Relaxed surfaces of GeNaBaLiO4 (I-4)

Miller indices refer to the conventional cell with roughly a = 5.5 Å, c = 7.0 Å. A slab's termination, or an adsorbate's site, needn't be the most stable one. Unless it was free, the lattice is the bulk crystal's, which may come from another functional.

A (100) slab (4 Ba, 4 Ge, 4 Li, 4 Na and 16 O atoms), relaxed in r2SCAN:
32
Lattice="5.5571 0 0 0 7.1146 0 0 0 26.4207" pbc="T T F"
Na 2.595 0.252 7.538
O 0.653 1.273 7.945
O 4.349 6.145 8.199
Ge 0.03 0.001 8.984
Ba 0.136 3.516 9.087
Li 3.099 5.473 9.345
O 1.364 6.012 9.432
O 4.999 0.688 10.513
O 3.847 4.53 10.683
O 1.578 2.76 11.025
Na 0.003 5.657 11.676
Ba 2.708 0.325 11.77
Ge 2.793 3.735 11.854
Li 5.543 1.95 11.961
O 3.857 2.686 12.8
O 1.906 4.908 12.831
O 0.873 1.351 13.59
O 4.479 6.243 13.621
Li 2.793 5.507 14.46
Ge 5.542 0.178 14.567
Na 2.775 2.099 14.745
Ba 0.071 3.882 14.651
O 1.2 6.317 15.396
O 4.488 0.973 15.737
O 3.337 4.245 15.907
O 1.414 2.454 16.988
Li 5.236 1.915 17.075
Ba 2.642 7.073 17.333
Ge 2.749 3.559 17.437
O 3.987 2.587 18.222
O 2.126 4.83 18.475
Na 0.183 3.809 18.882

A (101) slab (6 Ba, 6 Ge, 6 Li, 6 Na and 24 O atoms), relaxed in r2SCAN with the first 18 atoms held:
48
Lattice="5.5571 0 0 0 9.0277 0 0 0 28.9385" pbc="T T F"
Ba 2.779 3.897 12.279
Ba 0 8.41 12.279
O 4.415 1.938 13.141
O 1.636 6.452 13.141
Li 2.779 0.784 13.374
Li 0 5.298 13.374
O 0.894 3.688 14.193
O 3.672 8.202 14.193
O 1.143 0.837 14.55
Ge 0 2.186 14.469
O 3.921 5.351 14.55
Ge 2.779 6.7 14.469
Na 2.779 3.588 15.564
Na 0 8.102 15.564
O 4.663 2.282 15.993
O 1.885 6.795 15.993
Ba 2.779 0.476 16.659
Ba 0 4.99 16.659
Ba 5.545 2.877 8.029
O 4.413 5.287 8.697
O 1.501 1.028 8.769
Li 0.195 8.684 9.193
Li 3.028 4.221 9.271
Na 2.984 7.045 9.381
O 3.751 2.62 9.748
O 1.262 4.238 9.725
O 0.818 7.108 9.868
O 4.012 8.929 9.924
Ge 2.776 1.144 10.006
Ge 0.065 5.55 9.979
Na 0.014 2.661 11.283
O 4.897 5.21 11.538
O 1.927 1.267 11.551
O 1.604 2.942 17.475
O 4.478 7.611 17.524
Li 5.55 1.841 17.642
Li 2.782 6.48 17.66
O 3.543 4.808 18.399
O 0.896 0.353 18.734
O 3.976 1.95 18.779
Ge 2.787 3.242 18.75
Ge 5.542 7.868 18.928
O 1.237 6.617 18.959
Na 2.905 0.364 19.946
Na 0.221 2.101 20.108
O 2.078 3.34 20.367
O 4.506 7.821 20.362
Ba 2.828 5.835 20.639

A (112) slab (4 Ba, 4 Ge, 4 Li, 4 Na and 16 O atoms), relaxed in r2SCAN with the first 13 atoms held:
32
Lattice="5.3005 0 0 0 7.8589 0 0 0 26.2986" pbc="T T F"
Ba 3.964 0 12.255
Na 1.314 1.965 12.255
Ge 3.964 3.929 12.255
Li 1.314 5.894 12.255
O 0.412 4.105 12.47
O 3.154 5.369 12.888
O 3.415 2.489 13.124
O 1.19 7.683 13.174
Ge 1.577 0 14.892
Li 4.227 1.965 14.892
Ba 1.577 3.929 14.892
Na 4.227 5.894 14.892
O 3.325 0.176 15.107
O 0.815 7.379 8.002
Na 3.841 7.453 8.043
Ge 1.144 0.073 9.621
Ba 0.959 4.251 9.763
O 2.856 0.453 9.855
Li 3.848 1.988 9.948
O 0.322 1.564 10.178
O 3.559 3.76 10.52
O 0.645 6.572 10.657
O 0.719 1.425 15.479
O 4.124 3.765 15.737
O 1.02 6.501 15.868
Li 1.885 5.685 17.323
Ba 4.536 0.26 17.389
Ge 4.485 4.013 17.462
O 0.902 4.225 17.634
O 3.622 5.505 17.953
O 3.993 2.579 18.384
Na 2.245 3.631 19.166
